Relaxed surfaces of Zr6Sc3B16Hg4 (P3m1)

Miller indices refer to the conventional cell with roughly a = 3.2 Å, c = 41.7 Å. A slab's termination, or an adsorbate's site, needn't be the most stable one. Unless it was free, the lattice is the bulk crystal's, which may come from another functional.

A (0001) slab (16 B, 4 Hg, 3 Sc and 6 Zr atoms), relaxed in r2SCAN with the first 25 atoms held:
29
Lattice="3.1743 0 0 -1.5872 2.7491 0 0 0 53.7402" pbc="T T F"
Sc 0 0 12.778
B 1.587 0.916 14.432
B 0 1.833 14.441
Zr 0 0 16.233
B 1.587 0.916 18.006
B 0 1.833 18.008
Zr 0 0 19.782
B 1.587 0.916 21.551
B 0 1.833 21.552
Zr 0 0 23.323
B 1.587 0.916 25.1
B 0 1.833 25.101
Zr 0 0 26.877
B 1.587 0.916 28.646
B 0 1.833 28.647
Zr 0 0 30.41
B 1.587 0.916 32.199
B 0 1.833 32.199
Sc 0 0 33.962
B 1.587 0.916 35.713
B 0 1.833 35.712
Zr 0 0 37.503
B 1.587 0.916 39.297
B 0 1.833 39.286
Sc 0 0 40.952
Hg 0 1.833 7.384
Hg 0 1.833 10.32
Hg 0 1.833 43.424
Hg 0 1.833 46.364
